Relaxed surfaces of PbSe (Cmcm)

Miller indices refer to the conventional cell with roughly a = 4.3 Å, b = 12.3 Å, c = 4.5 Å. A slab's termination, or an adsorbate's site, needn't be the most stable one. Unless it was free, the lattice is the bulk crystal's, which may come from another functional.

A (010) slab (6 Pb and 6 Se atoms), relaxed in r2SCAN+rVV10 with the first 4 atoms held:
12
Lattice="4.2837 0 0 0 4.4745 0 0 0 29.3287" pbc="T T F"
Pb 2.142 3.356 13.213
Se 0 1.119 13.27
Pb 0 1.119 16.116
Se 2.142 3.356 16.058
Pb 0 3.356 7.249
Se 2.142 1.119 7.329
Se 0 3.356 10.028
Pb 2.142 1.119 10.118
Pb 0 3.356 19.211
Se 2.142 1.119 19.301
Se 0 3.356 22
Pb 2.142 1.119 22.08
